La2Sc2In2O (I4/mmm)

The starting structure is a guess, made by putting other elements into another crystal's structure, and relaxing or resizing it with learned potentials.

How was it computed?
Our DFT code relaxed the cell in PBEsol, with our DFT code's soft PAW datasets, plane waves to 420 eV, Gaussian smearing of 0.1 eV. A copy was also relaxed with the hybrid HSE06 (our DFT code), the machine-learned potential SevenNet-l3i5 and r2SCAN (VASP).

Computing times, on virtual CPUs of a shared AMD EPYC server
Method | k-points | One run
PBEsol (our DFT code) | 9×9×9 | 63 s on 1 CPU
r2SCAN (VASP) | 9×9×9 | not given
HSEsol (our DFT code) | 7×7×7 | 3 min on 8 CPUs
HSE06 (our DFT code) | 7×7×7 | 2.2 min on 12 CPUs
SevenNet-l3i5 | n/a | under 1 s on 1 CPU
One run is the wall time to compute the 7-atom cell from scratch, at fixed geometry with those k-points, plus any analysis of its bands, orbitals and charges, which differs between methods.

HSE06 tends to make a metal's bands too wide and its moments too large, so a GGA is often nearer to measurement. The density of states is a broadened average over interpolated bands, and can be 20% or more from the value at the Fermi level itself. A review of the runs doubts the density of states, as the average over energy may be far from the value at the Fermi level itself, and can even change the other way.

Where are the atoms?
data_La2Sc2In2O
_symmetry_space_group_name_H-M 'I4/mmm'
_symmetry_Int_Tables_number 139
_cell_length_a 4.497
_cell_length_b 4.497
_cell_length_c 16.498
_cell_angle_alpha 90
_cell_angle_beta 90
_cell_angle_gamma 90
loop_
_atom_site_label
_atom_site_fract_x
_atom_site_fract_y
_atom_site_fract_z
O1 0 0 0
Sc1 0 0.5 0
In1 0 0 0.3759
La1 0 0 0.166

What is known of its stability?
At 0 K, SevenNet-l3i5 finds it unstable, with imaginary vibration at the zone centre (down to 95i cm⁻¹).

What does the calculation predict?
Property | Method and value
Formation energy (eV/atom) | PBEsol gives −1.240, HSE06 gives −1.328, SevenNet-l3i5 gives −1.204, r2SCAN gives −1.389
Volume per atom (Å³) | PBEsol gives 23.83, HSE06 gives 24.90, SevenNet-l3i5 gives 24.86, r2SCAN gives 24.93
Bulk modulus (GPa) | SevenNet-l3i5 gives 64
Density of states at E_F (states/eV per atom) | PBEsol gives 0.67, HSE06 gives 0.20, r2SCAN gives 0.45

It has no band gap in PBEsol, and the states at the Fermi level are mainly La d and Sc d. It has none in HSEsol or HSE06 either.